Relaxed structures from a DFT study of an O vacancy holding one H in amorphous Ga-Zn oxide (Ga:Zn = 1:1)

They can include metastable forms and reference structures, such as a clean host or a free molecule. Learned potentials proposed many of the starting structures, and made any amorphous part.

A periodic cell (Ga36HO89Zn36, charge +1), relaxed in r2SCAN:
162
Lattice="12.5286 0 0 0 12.5286 0 0 0 12.5286" pbc="T T T"
Zn 9.159 4.585 0.132
Ga 11.957 6.256 0.109
O 2.517 2.537 0.184
Ga 2.57 7.367 0.194
O 4.377 0.362 0.474
O 3.315 5.48 0.488
O 1.641 9.019 0.544
O 7.468 1.099 0.58
O 9.934 2.813 0.631
Ga 11.792 2.954 0.608
O 4.195 8.451 0.691
O 5.587 3.941 0.994
O 12.422 4.717 1.121
O 11.375 7.742 1.1
O 11.956 10.586 1.221
Ga 7.536 9.895 1.331
Ga 6.888 6.503 1.413
O 7.838 8.029 1.513
O 0.066 1.746 1.704
Zn 6.293 2.374 1.718
Ga 0.233 8.928 1.673
O 8.367 5.388 1.763
Zn 9.113 1.54 1.883
Zn 12.133 12.376 1.929
Zn 1.856 2.386 2.03
Ga 4.286 4.832 2.034
Zn 9.644 7.593 1.971
O 1.739 6.979 2.132
Ga 4.084 9.598 2.107
O 5.862 10.134 2.278
Ga 1.144 5.283 2.427
Zn 4.19 0.074 2.468
O 3.067 11.067 2.489
O 10.223 0.194 2.622
O 5.445 6.371 2.55
O 2.569 4.129 2.661
O 5.797 0.965 2.906
O 7.899 2.618 3.032
O 8.436 10.175 2.966
Ga 8.481 4.357 3.335
O 2.928 1.459 3.491
O 0.607 9.107 3.511
O 5.103 3.911 3.608
O 10.3 4.403 3.62
Ga 9.353 11.559 3.745
O 10.243 7.561 3.81
O 3.859 8.678 3.795
Zn 1.631 10.797 3.76
O 0.433 12.344 3.816
Ga 5.381 7.623 3.903
H 10.645 3.586 4.011
Zn 2.012 7.707 3.954
Zn 6.517 10.653 3.997
O 0.433 5.454 4.152
Ga 6.921 1.421 4.324
Ga 3.949 2.739 4.447
Zn 11.286 1.076 4.479
O 0.314 2.451 4.614
O 6.773 8.562 4.647
Zn 8.782 8.675 4.553
Zn 11.523 8.946 4.559
O 7.752 12.226 4.582
Ga 1.492 1.044 4.7
O 7.645 5.291 4.685
Zn 11.104 6 4.679
O 10.204 10.355 4.91
Ga 5.872 4.91 4.973
Ga 1.051 4.047 5.179
O 4.82 6.419 5.207
O 5.196 1.702 5.407
O 2.86 3.803 5.451
O 5.324 11.168 5.475
Zn 4.025 9.737 5.639
O 2.362 10.703 5.582
O 7.723 2.292 5.813
Zn 4.222 0.08 5.933
O 2.219 7.55 5.92
Zn 9.517 1.55 6.082
O 11.895 7.927 6.216
O 2.48 0.92 6.267
O 10.481 5.384 6.438
Zn 8.591 5.809 6.444
O 8.95 7.838 6.466
Zn 10.636 11.342 6.525
Zn 7.247 11.776 6.5
O 5.552 4.08 6.552
Zn 6.841 8.155 6.584
Ga 3.801 6.964 6.663
O 12.363 12.266 6.662
Ga 6.251 2.368 6.973
O 0.769 4.281 6.981
Ga 1.335 11.245 6.986
O 4.69 8.532 7.081
Ga 0.947 8.088 7.18
O 9.118 12.38 7.201
O 10.701 2.506 7.356
Zn 2.833 4.057 7.373
Ga 11.472 4.161 7.385
O 6.891 6.341 7.394
O 7.12 9.962 7.403
Ga 10.507 7.996 7.453
O 6.26 0.595 7.63
Zn 11.867 1.122 7.929
O 0.676 9.796 7.888
O 10.338 9.87 7.95
O 3.806 5.676 7.998
Ga 2.392 1.333 8.182
O 3.768 2.537 8.236
Ga 5.686 5.056 8.168
O 2.291 12.018 8.403
Ga 8.58 9.929 8.508
Zn 5.482 9.393 8.627
O 1.291 7.283 8.747
O 6.331 3.225 8.765
O 0.836 1.954 8.957
Zn 9.476 0.295 9.081
O 8.898 5.268 9.065
O 11.018 7.355 9.112
O 5.079 11.186 9.14
O 11.702 4.515 9.217
Zn 7.693 6.803 9.231
Zn 11.836 10.5 9.174
Ga 6.532 12.31 9.252
Zn 8.218 3.523 9.485
O 11.386 12.388 9.494
Zn 2.471 6.15 9.646
O 8.363 8.516 9.659
O 8.08 11.362 9.67
Ga 4.883 2.267 9.786
Ga 10.48 5.759 9.83
Ga 3.444 11.645 9.768
O 9.033 1.877 9.95
O 6.021 5.812 9.851
Ga 0.463 3.488 9.999
Zn 0.176 7.949 10.196
O 3.452 0.96 10.273
O 2.022 4.369 10.329
O 5.78 8.778 10.464
O 6.123 0.975 10.609
Zn 12.498 0.729 10.792
Ga 5.219 7.104 10.948
O 12.132 9.709 10.925
O 4.637 3.646 10.987
O 3.422 7.163 10.967
Zn 7.646 9.72 11.058
O 3.074 10.516 11.081
O 12.234 2.579 11.391
O 7.77 3.837 11.501
Zn 8.465 1.925 11.702
O 10.471 5.679 11.691
O 0.854 6.784 11.669
Ga 6.096 4.479 11.772
Zn 4.662 9.771 11.818
Ga 3.024 4.076 11.858
Zn 1.271 10.493 11.898
O 1.255 12.463 11.957
Ga 2.852 0.851 12.057
Ga 6.083 0.101 12.327
O 6.238 6.279 12.267
Zn 10.751 9.946 12.34
O 6.361 10.802 12.27
O 8.893 10.025 12.523

A periodic cell (Ga36HO89Zn36, charge +1), relaxed in HSE06:
162
Lattice="12.5286 0 0 0 12.5286 0 0 0 12.5286" pbc="T T T"
O 8.887 10.036 0
Zn 9.16 4.591 0.131
Ga 11.961 6.257 0.114
O 2.52 2.536 0.175
Ga 2.569 7.368 0.198
O 4.379 0.37 0.463
O 3.313 5.476 0.49
O 1.634 9.012 0.541
O 7.456 1.1 0.567
O 9.936 2.811 0.626
Ga 11.793 2.958 0.604
O 4.185 8.46 0.692
O 5.57 3.925 0.998
O 12.421 4.719 1.123
O 11.382 7.737 1.108
O 11.964 10.589 1.215
Ga 7.551 9.886 1.341
Ga 6.888 6.506 1.409
O 7.852 8.02 1.499
O 0.065 1.75 1.692
Zn 6.299 2.362 1.718
Ga 0.231 8.934 1.666
O 8.348 5.374 1.761
Zn 9.113 1.538 1.884
Zn 1.855 2.39 2.021
Ga 4.285 4.835 2.031
Zn 9.655 7.598 1.981
Zn 12.114 12.379 1.953
O 1.746 6.972 2.138
Ga 4.103 9.593 2.111
O 5.88 10.126 2.269
Ga 1.147 5.283 2.427
Zn 4.187 0.081 2.452
O 5.452 6.374 2.548
O 3.089 11.055 2.499
O 10.196 0.161 2.588
O 2.57 4.131 2.652
O 5.792 0.968 2.919
O 7.899 2.611 3.034
O 8.44 10.165 2.977
Ga 8.466 4.353 3.331
O 2.936 1.464 3.482
O 0.604 9.106 3.501
O 5.097 3.925 3.61
O 10.28 4.387 3.617
Ga 9.354 11.556 3.747
O 10.246 7.556 3.818
O 3.875 8.672 3.793
Zn 1.643 10.791 3.761
O 0.46 12.346 3.816
Ga 5.388 7.614 3.907
H 10.616 3.573 4.008
Zn 2.02 7.722 3.951
Zn 6.521 10.647 3.993
O 0.427 5.429 4.145
Ga 6.923 1.417 4.326
Ga 3.954 2.74 4.433
Zn 11.316 1.076 4.513
O 0.341 2.439 4.621
O 6.779 8.549 4.645
Zn 8.793 8.678 4.569
Zn 11.529 8.937 4.565
O 7.755 12.225 4.579
Ga 1.519 1.04 4.697
O 7.638 5.276 4.687
Zn 11.1 5.976 4.668
O 10.211 10.357 4.907
Ga 5.867 4.909 4.978
Ga 1.056 4.038 5.178
O 4.825 6.42 5.21
O 5.199 1.72 5.404
O 2.861 3.791 5.442
O 5.325 11.169 5.465
Zn 4.027 9.746 5.638
O 2.347 10.678 5.59
O 7.714 2.285 5.816
O 2.218 7.549 5.925
Zn 4.264 0.099 5.966
Zn 9.507 1.552 6.097
O 11.899 7.944 6.235
O 2.491 0.9 6.268
O 10.483 5.372 6.43
Zn 8.595 5.814 6.437
O 8.958 7.839 6.479
Zn 10.627 11.344 6.528
Zn 7.257 11.779 6.502
O 5.554 4.086 6.557
Zn 6.839 8.155 6.581
Ga 3.801 6.971 6.659
O 12.362 12.26 6.669
Ga 6.248 2.375 6.972
O 0.771 4.271 6.974
Ga 1.336 11.248 6.986
O 4.69 8.532 7.077
Ga 0.953 8.1 7.186
O 9.113 12.379 7.214
O 10.711 2.509 7.357
Zn 2.853 4.058 7.357
Ga 11.477 4.161 7.382
O 6.897 6.342 7.398
O 7.12 9.96 7.403
Ga 10.511 8.008 7.463
O 6.237 0.595 7.619
Zn 11.873 1.124 7.93
O 0.679 9.804 7.893
O 3.81 5.682 7.988
O 10.328 9.874 7.96
Ga 2.389 1.331 8.182
O 3.759 2.534 8.238
Ga 5.687 5.067 8.167
O 2.285 12.022 8.404
Ga 8.571 9.928 8.511
Zn 5.475 9.396 8.627
O 1.293 7.296 8.75
O 6.321 3.227 8.758
O 0.841 1.96 8.958
Zn 9.471 0.289 9.098
O 8.903 5.266 9.086
O 11.013 7.352 9.115
O 5.062 11.19 9.122
O 11.71 4.521 9.21
Zn 7.699 6.798 9.239
Zn 11.836 10.512 9.173
Ga 6.512 12.309 9.24
Zn 8.201 3.525 9.496
O 11.382 12.399 9.497
Zn 2.465 6.16 9.651
O 8.348 8.524 9.662
O 8.059 11.364 9.659
Ga 4.878 2.273 9.783
O 6.017 5.818 9.847
Ga 10.487 5.754 9.831
Ga 3.436 11.649 9.765
O 9.005 1.871 9.951
Ga 0.467 3.494 9.995
Zn 0.171 7.952 10.2
O 3.452 0.96 10.266
O 2.018 4.376 10.338
O 5.768 8.768 10.46
O 6.103 0.969 10.593
Zn 12.505 0.743 10.788
Ga 5.217 7.098 10.948
O 12.127 9.718 10.921
O 4.637 3.647 10.988
O 3.424 7.153 10.98
Zn 7.641 9.736 11.06
O 3.074 10.521 11.074
O 12.233 2.592 11.387
O 7.762 3.843 11.512
Zn 8.479 1.944 11.715
O 10.481 5.678 11.693
O 0.848 6.789 11.673
Ga 6.087 4.469 11.791
Zn 4.657 9.766 11.809
Ga 3.024 4.078 11.857
Zn 1.274 10.493 11.896
O 1.266 12.466 11.937
Ga 2.856 0.855 12.046
Ga 6.08 0.102 12.31
O 6.226 6.269 12.271
Zn 10.751 9.968 12.34
O 6.351 10.809 12.26
